Relaxed structures: amorphous Mg44Al30B26 oxide

A learned potential made each cell by melting and quenching, and DFT then relaxed it at 0 K.

A cell of the glass, with its volume free (Al13B11Mg19O55), relaxed in r2SCAN+rVV10:
98
Lattice="10.3222 0 0 0 10.3222 0 0 0 10.3222" pbc="T T T"
O 4.181 4.637 0.046
Al 4.45 0.551 0.054
O 1.005 1.728 0.185
O 0.659 9.427 0.347
O 5.388 1.84 0.788
O 3.485 6.551 1.03
O 3.128 10.131 0.954
B 3.389 5.19 1.067
Mg 2.051 7.995 1.053
Al 1.586 3.202 1.267
Mg 7.314 5.58 1.268
Mg 10.169 0.561 1.36
O 8.671 1.754 1.409
O 0.42 6.824 1.373
O 6.86 9.339 1.602
Mg 6.918 1.043 1.741
B 9.054 2.988 1.922
O 2.762 4.472 2.011
O 8.46 7.067 2.119
O 8.154 3.951 2.197
O 2.761 2.078 2.3
O 0.079 3.154 2.29
B 9.872 6.975 2.394
Al 2.558 0.183 2.625
O 5.885 5.436 2.817
Al 7.711 8.457 2.876
O 0.873 0.515 3.007
O 2.35 8.711 2.996
B 3.738 2.085 3.272
Mg 6.727 3.592 3.468
O 8.812 9.633 3.518
O 6.946 1.593 3.604
Mg 3.944 4.953 3.603
O 10.252 7.173 3.707
O 3.823 0.776 3.834
O 4.579 3.03 3.756
O 2.759 6.499 3.793
B 3.044 7.821 3.854
Mg 0.469 2.242 3.995
Mg 0.429 9.153 4.006
Al 6.263 6.092 4.397
O 6.846 7.802 4.362
Al 8.095 0.6 4.487
Mg 1.113 5.81 4.569
O 3.863 8.334 4.805
O 1.246 3.824 4.861
O 7.505 4.908 4.881
Mg 5.472 1.5 4.999
O 9.426 1.39 5.278
O 6.806 9.987 5.349
O 4.883 5.604 5.362
B 6.719 8.626 5.528
O 1.229 9.975 5.612
Mg 3.156 9.903 5.77
O 6.65 2.951 5.944
B 7.131 4.258 6.03
O 1.741 6.457 6.402
Mg 3.736 6.979 6.35
Al 0.18 0.676 6.544
Al 1.545 3.568 6.55
O 4.469 0.871 6.587
O 6.5 8.094 6.749
O 3.244 3.427 6.921
Mg 4.89 4.495 7.078
O 7.016 4.859 7.247
O 0.91 2.078 7.31
O 3.736 8.752 7.339
B 0.97 6.067 7.479
O 0.668 4.708 7.582
Mg 5.553 9.783 7.56
Al 3.878 2.034 7.748
O 9.521 10.087 7.722
Mg 7.19 2.488 7.837
O 7.263 0.55 7.936
O 4.623 6.151 8.048
Mg 6.601 6.568 8.085
B 8.256 10.041 8.283
O 5.306 2.867 8.421
B 2.87 8.743 8.388
O 1.818 9.648 8.414
O 0.487 6.91 8.451
Mg 0.03 8.717 8.934
Mg 0.313 3.047 8.998
O 8.641 3.19 8.966
O 3.327 1.28 9.227
O 8.137 9.011 9.245
O 3.051 7.919 9.461
O 5.442 9.729 9.562
B 8.084 4.237 9.651
Al 4.334 6.63 9.723
Al 1.868 0.31 9.934
O 8.638 5.441 9.943
O 6.11 7.08 10.046
Al 5.313 3.32 10.12
Mg 0.188 5.794 10.059
O 6.808 4.142 10.214
O 1.225 4.241 10.234
Al 6.682 8.731 10.272

A cell of the glass, with its volume free (Al13B11Mg19O55), relaxed in r2SCAN+rVV10:
98
Lattice="10.158 0 0 0 10.158 0 0 0 10.158" pbc="T T T"
Al 1.488 2.808 0.038
O 1.985 4.497 0.078
O 5.989 0.277 0.275
B 3.881 6.846 0.531
O 9.159 4.523 0.748
B 9.051 5.888 0.729
O 7.691 1.794 0.88
O 4.762 5.924 0.978
O 6.929 7.821 1.192
Mg 2.159 9.323 1.221
B 6.663 1.018 1.277
Mg 4.846 3.986 1.347
O 3.518 7.869 1.406
O 3.663 0.395 1.471
O 9.791 6.677 1.529
O 1.053 2.119 1.572
Mg 1.212 5.469 1.613
Mg 9.088 8.6 1.783
Mg 5.229 9.207 1.803
Mg 8.083 3.38 1.969
O 6.466 4.374 2.409
Mg 6.18 6.405 2.431
O 6.288 0.718 2.567
O 3.553 3.379 2.613
O 0.796 8.966 2.607
B 0.651 2.134 2.855
O 2.446 5.878 2.933
Mg 3.441 1.511 3.085
O 9.522 2.545 3.156
Al 3.609 7.189 3.241
O 5.195 8.053 3.35
O 8.297 9.238 3.476
O 1.498 1.795 3.912
Al 3.275 4.545 3.912
O 7.571 6.673 3.904
B 1.234 8.706 3.866
Al 7.173 0.33 4.054
O 2.556 8.399 4.096
O 4.536 5.876 4.261
Mg 6.131 4.256 4.396
O 8.202 4.422 4.391
B 8.478 5.741 4.373
Al 8.855 8.01 4.653
O 4.126 0.76 4.773
O 7.407 1.962 4.834
Al 8.889 2.862 4.766
O 9.631 6.308 4.834
O 0.35 8.742 4.972
O 4.444 3.58 5.111
O 1.953 4.369 5.125
Mg 6.008 7.593 5.112
Al 1.551 2.711 5.483
O 6.473 9.684 5.459
Mg 3.576 9.207 5.558
Al 4.289 2.057 5.911
O 10.062 3.028 6.014
O 8.744 0.002 6.138
Mg 0.447 5.201 6.227
O 7.862 7.933 6.181
O 6.401 5.303 6.254
Mg 4.4 5.611 6.321
B 7.55 9.351 6.436
O 4.538 7.709 6.499
Al 0.212 9.582 6.646
O 2.64 1.962 6.65
Mg 7.171 1.372 6.753
O 2.031 9.408 6.884
O 5.446 2.121 7.227
B 7.22 4.949 7.272
O 8.587 5.255 7.382
O 1.536 6.005 7.65
O 7.037 9.718 7.742
O 0.476 0.868 7.801
Mg 8.304 7.187 7.945
Al 2.402 0.705 7.955
O 3.969 4.534 7.954
O 9.901 8.412 8.016
Mg 5.303 8.737 8.035
O 8.453 1.933 8.188
B 9.835 1.9 8.223
Mg 2.081 7.855 8.155
Al 5.207 3.393 8.423
O 6.766 4.239 8.392
O 3.96 10.063 8.597
Al 2.639 5.276 8.789
O 0.213 2.931 8.964
Mg 8.626 3.907 9.015
O 6.468 7.485 8.953
B 10.155 8.945 9.313
Mg 7.736 0.43 9.378
O 3.287 6.826 9.443
O 2.543 1.662 9.464
O 1.3 8.923 9.692
O 8.234 6.43 9.898
Al 4.205 1.036 10.023
O 4.932 2.704 10.005
B 7.095 7.299 10.112
O 9.124 9.37 10.1

A cell of the glass, with its volume free (Al13B11Mg19O55), relaxed in r2SCAN+rVV10:
98
Lattice="10.1421 0 0 0 10.1421 0 0 0 10.1421" pbc="T T T"
O 7.716 3.266 0.02
O 3.32 9.487 0.189
Al 6.603 7.186 0.348
B 4.351 8.604 0.442
B 8.768 4.097 0.472
O 5.037 3.514 0.749
Mg 0.274 1.305 0.926
Al 4.505 5.137 0.875
O 7.55 8.317 1.312
O 1.58 2.689 1.433
O 5.939 5.929 1.429
O 8.584 4.555 1.78
O 4.473 8.251 1.757
O 0.12 9.487 1.763
Mg 2.425 9.025 1.895
Mg 6.53 4.016 2.141
O 3.292 5.311 2.15
O 1.763 7.157 2.185
B 1.971 5.836 2.327
B 2.204 2.056 2.439
O 6.808 2.129 2.619
O 1.825 0.704 2.743
O 9.647 1.398 2.795
Mg 8.819 8.442 2.758
O 1.103 4.948 2.864
Mg 6.086 8.994 2.87
B 0.372 0.24 2.959
O 3.241 2.589 3.119
Al 9.55 5.2 3.114
Mg 4.217 6.973 3.317
Al 8.035 1.291 3.411
O 4.72 0.121 3.574
Mg 5.121 2.033 3.588
O 9.422 6.869 3.688
O 5.252 4.097 3.831
O 7.722 9.749 3.77
Al 3.486 4.199 3.856
Mg 1.162 7.795 4.04
O 3.026 8.58 3.967
O 5.893 7.488 4.08
O 0.279 9.642 4.215
B 3.688 9.764 4.289
O 3.159 5.813 4.599
O 9.057 4.651 4.76
O 0.866 2.494 5.04
O 8.138 1.902 5.176
O 3.264 0.203 5.476
Mg 1.332 0.611 5.601
O 5.739 2.053 5.632
Al 9.459 3.139 5.587
O 3.244 3.378 5.594
Al 9.343 6.337 5.587
Mg 8.652 9.557 5.609
Al 6.448 7.237 5.663
O 0.883 6.96 5.757
B 6.92 1.451 5.882
Mg 5.404 4.055 5.876
Al 2.158 5.8 6.005
O 8.175 7.667 5.987
B 1.852 3.046 6.05
O 6.32 5.666 6.432
O 1.22 4.364 6.46
O 7.099 0.345 6.627
Mg 3.967 1.738 6.75
Mg 3.621 8.806 6.785
O 5.485 8.137 6.874
O 10.126 9.967 6.963
O 1.892 2.025 7.064
O 9.207 5.716 7.339
O 9.287 3.114 7.379
O 3.143 6.267 7.409
O 4.451 0.092 7.879
O 5.713 3.632 7.902
Mg 7.418 4.675 7.912
B 0.666 9.11 7.902
O 2.05 9.229 7.855
Al 6.116 9.581 7.925
Al 0.181 4.538 8.043
Mg 10.141 1.473 8.11
Mg 5.302 6.507 8.092
Mg 8.466 7.408 8.071
B 2.921 5.565 8.592
O 7.477 8.918 8.74
O 10.106 8.381 8.794
Al 2.929 0.404 8.944
O 1.865 4.746 8.86
O 3.692 2.083 9.037
O 7.101 6.243 9.079
Al 5.282 2.719 9.34
O 6.491 1.394 9.437
O 1.34 1.124 9.465
O 3.953 5.699 9.47
O 5.2 8.076 9.657
B 7.683 1.89 9.825
Mg 2.182 2.976 9.78
O 9.766 4.377 9.778
O 8.856 1.173 9.852
Mg 8.77 9.289 10.102

A cell of the glass, with its volume free (Al13B11Mg19O55), relaxed in r2SCAN+rVV10:
98
Lattice="10.2735 0 0 0 10.2735 0 0 0 10.2735" pbc="T T T"
B 6.539 1.045 0.005
O 0.279 7.043 0.134
B 7.963 5.34 0.165
Al 9.632 8.555 0.207
Mg 6.562 8.023 0.352
O 2.937 6.848 0.594
O 3.882 9.63 0.683
O 6.41 10.044 0.82
O 7.075 2.114 0.93
O 1.112 4.009 0.862
Mg 2.204 8.758 0.852
B 4.862 0.295 0.95
O 9.427 1.279 1.006
O 0.501 9.641 1.037
Mg 1.238 5.825 1.317
B 0.345 0.707 1.371
O 8.504 5.476 1.386
O 8.399 8.338 1.439
O 3.523 2.937 1.696
O 1.321 1.301 2.091
Al 1.797 2.983 2.052
Al 3.863 6.979 2.051
O 5.591 7.255 2.055
Mg 8.078 0.023 2.299
O 4.76 0.89 2.274
B 6.789 2.397 2.285
Al 8.855 6.858 2.39
O 5.714 3.177 2.521
B 4.498 2.336 2.627
O 0.307 6.748 2.871
O 2.988 5.773 2.969
O 2.878 8.251 2.951
O 7.55 1.756 3.195
B 6.303 7.645 3.213
O 7.517 7.08 3.53
Mg 4.197 9.681 3.468
O 1.637 3.494 3.747
Al 1.86 6.964 3.709
O 4.052 2.401 3.989
Mg 3.569 4.258 3.976
O 5.867 8.673 3.983
O 8.839 9.75 4.098
Mg 1.931 1.704 4.634
Mg 8.617 2.428 4.632
O 8.818 4.342 4.575
Mg 0.415 4.549 4.788
O 10.264 1.257 4.88
O 3.286 0.188 4.971
B 9.524 0.118 5.123
Mg 7.696 8.507 5.15
O 6.212 5.521 5.237
O 1.464 6.197 5.229
Al 7.941 5.505 5.503
O 8.947 6.987 5.631
Mg 4.549 1.631 5.679
O 3.964 4.963 5.761
O 1.279 8.754 6.027
B 5.179 5.435 6.099
Al 0.35 7.255 6.06
Al 2.812 9.504 6.311
O 2.837 2.485 6.448
O 9.245 9.96 6.419
O 6.226 1.083 6.538
O 8.144 2.462 6.598
O 0.499 4.085 6.72
B 6.785 2.282 6.932
Mg 2.417 4.535 6.867
O 4.089 8.592 6.982
O 7.035 8.339 7.068
O 8.067 5.088 7.326
Al 9.231 3.648 7.397
O 5.379 5.975 7.415
O 6.049 3.262 7.511
Al 5.483 7.77 7.545
O 2.651 0.459 7.68
B 2.71 1.856 7.669
Mg 7.738 10.163 7.693
O 0.122 7.094 7.752
Mg 0.362 9.366 7.801
Mg 8.442 7.133 7.985
Al 6.502 4.694 8.522
O 2.248 5.508 8.615
O 2.708 2.595 8.82
O 9.771 2.826 8.873
O 9.003 9.023 8.947
Al 1.337 6.975 8.987
O 1.912 8.637 9.038
Mg 3.748 9.406 8.956
O 7.451 1.152 9.197
Mg 1.183 3.737 9.249
O 5.135 7.902 9.254
Mg 4.048 6.134 9.36
O 7.464 6.398 9.647
O 5.146 4.637 9.675
O 7.816 4.11 9.802
O 5.093 1.23 10.067
Al 8.544 2.366 10.075
Mg 4.243 3.018 10.096

A cell of the glass, with its volume free (Al12B12Mg19O55), relaxed in r2SCAN+rVV10:
98
Lattice="10.2492 0 0 0 10.2492 0 0 0 10.2492" pbc="T T T"
O 3.578 0.012 0.114
O 10.191 1.889 0.056
O 5.029 4.486 0.277
O 7.463 6.022 0.334
Al 9.34 6.227 0.261
O 4.609 7.093 0.351
Al 8.448 2.021 0.541
Mg 1.15 3.507 0.506
Al 1.35 8.619 0.452
O 3.034 3.317 0.592
O 7.827 0.429 0.872
O 10.142 7.709 0.866
B 2.923 0.253 1.266
B 3.699 6.95 1.393
O 2.64 7.835 1.533
O 1.553 10.107 1.457
B 7.583 5.805 1.73
B 7.245 9.9 1.845
O 5.952 2.716 1.936
O 7.786 8.619 1.964
O 8.334 2.836 2.133
O 8.945 5.851 2.061
Mg 4.83 4.409 2.279
O 0.868 3.793 2.396
O 3.298 0.772 2.465
O 3.811 6.09 2.455
B 7.048 3.012 2.638
O 6.578 5.597 2.559
O 6.23 10.201 2.679
Mg 9.526 7.939 2.81
Mg 4.998 1.416 3.012
Al 1.625 0.151 3.314
Mg 0.265 5.38 3.356
Al 2.052 3.162 3.526
Mg 2.717 7.418 3.561
O 10.17 9.664 3.628
Mg 9.62 2.802 3.65
Mg 6.63 8.555 3.685
O 3.786 3.07 3.788
O 0.798 7.112 3.919
O 1.138 1.727 4.003
O 6.869 3.465 3.956
Mg 7.506 5.315 4.354
O 8.081 7.189 4.377
O 2.548 9.293 4.403
O 9.328 4.533 4.651
O 8.478 1.669 4.804
O 1.652 4.322 4.827
Al 9.229 0.157 4.928
O 5.195 8.175 4.945
O 5.433 1.396 5.049
O 7.853 9.319 5.193
Al 6.949 2.301 5.293
O 3.541 6.569 5.329
B 4.903 6.881 5.259
Mg 0.977 8.542 5.301
B 8.169 8.011 5.436
Al 4.082 2.484 5.496
O 5.86 5.884 5.46
Mg 3.978 9.747 5.777
Al 2.743 5.131 5.934
Al 0.107 4.494 6.103
O 0.111 10.192 6.218
O 3.142 1.332 6.404
O 4.065 4.046 6.372
Mg 1.177 1.519 6.735
O 6.636 3.274 6.735
O 8.66 7.711 6.694
Al 5.648 4.751 6.848
O 10.242 3.007 6.983
O 1.435 5.379 7.025
O 8.985 5.365 7.242
O 1.218 8.089 7.203
B 8.855 6.652 7.584
O 3.444 9.052 7.675
Mg 9.711 9.232 7.755
B 2.291 8.394 7.983
O 5.684 0.399 8.195
O 5.784 5.789 8.184
O 8.052 10.076 8.339
Mg 3.571 1.034 8.512
Mg 6.315 2.265 8.485
Mg 9.242 3.727 8.472
Mg 0.997 6.352 8.559
B 6.727 9.804 8.564
O 1.572 1.228 8.697
O 9.222 7.156 8.832
O 4.487 2.729 8.997
O 2.168 7.84 9.278
O 6.473 8.705 9.376
B 0.582 0.883 9.543
O 7.822 2.91 9.468
Mg 4.522 8.759 9.485
O 0.167 9.785 9.593
O 0.119 4.962 9.807
Al 5.77 5.912 9.88
B 4.154 3.484 10.087
Mg 8.425 8.992 10.144

A cell of the glass, with its volume free (Al13B11Mg19O55), relaxed in r2SCAN+rVV10:
98
Lattice="10.2685 0 0 0 10.2685 0 0 0 10.2685" pbc="T T T"
O 3.278 5.738 0.041
O 5.113 1.595 0.25
Mg 6.121 3.709 0.15
Mg 6.517 0.244 0.545
B 9.36 5.609 0.549
Mg 6.671 7.182 0.587
Mg 3.823 8.096 0.898
O 9.064 0.493 1.086
O 8.169 5.893 1.105
B 0.929 7.889 1.077
Al 9.553 2.255 1.247
O 0.214 5.172 1.288
O 9.979 8.081 1.65
O 7.115 8.805 1.636
Mg 3.741 1.245 1.774
Mg 3.835 5.371 1.832
O 2.074 7.712 1.79
O 5.122 3.852 1.937
O 8.155 3.07 1.97
Al 8.735 9.219 1.965
O 5.07 6.953 2.067
O 3.942 9.671 2.203
O 0.571 2.617 2.377
O 6.544 0.914 2.549
Mg 8.224 4.889 2.745
Al 0.786 4.327 2.786
Mg 5.735 9.506 2.911
B 5.103 3.149 3.12
O 2.395 4.914 3.143
O 0.757 9.944 3.181
Al 7.445 2.134 3.344
Mg 2.479 8.907 3.263
O 3.976 2.361 3.414
Al 5.613 6.856 3.724
O 8.824 9.217 3.787
O 7.168 6.009 3.917
B 10.249 9.059 3.856
Mg 0.48 1.445 3.962
O 6.177 3.218 4.006
O 9.815 4.774 4.012
O 8.773 1.952 4.529
O 6.113 8.4 4.459
O 0.454 8.052 4.627
O 4.601 5.853 4.651
Al 3.085 5.027 4.761
O 1.901 2.369 4.864
B 3.376 2.365 4.89
Al 7.757 8.513 5.098
O 2.897 8.623 5.081
B 7.709 5.864 5.205
Mg 0.081 6.268 5.266
O 3.829 3.602 5.484
O 8.465 6.94 5.629
O 0.515 0.277 5.738
O 3.706 1.203 5.671
Mg 9.14 3.598 5.666
Mg 5.563 4.424 5.801
O 1.863 5.613 5.841
O 7.537 4.734 5.909
Al 1.394 8.893 6.012
Mg 8.941 0.763 6.152
Mg 4.075 9.648 6.163
Al 1.974 1.241 6.4
O 7.84 9.532 6.458
O 0.012 4.775 6.942
B 1.382 5.056 7.014
O 8.662 2.305 7.342
O 2.343 9.889 7.272
O 0.665 7.942 7.373
O 5.107 5.459 7.575
O 1.523 2.309 7.675
O 5.089 9.246 7.708
O 7.098 6.853 8.031
Mg 6.979 8.899 8.107
O 2.129 5.039 8.155
Mg 9.21 7.196 8.265
B 6.129 5.99 8.412
B 7.889 2.125 8.498
Mg 9.443 3.877 8.555
Al 1.623 8.897 8.653
Al 3.857 4.997 8.816
B 4.598 8.948 8.93
O 7.739 0.841 9.041
O 7.54 3.248 9.159
O 4.373 3.349 9.176
O 0.657 0.075 9.28
Al 1.32 1.745 9.26
O 3.305 8.713 9.333
O 8.53 8.664 9.333
O 9.63 5.629 9.452
Al 9.213 10.195 9.631
O 5.927 5.631 9.743
B 4.078 2.234 9.878
O 10.19 2.611 9.924
Mg 1.396 5.804 9.884
O 5.553 8.785 9.941
O 0.997 7.746 9.956
O 2.798 1.818 10.267
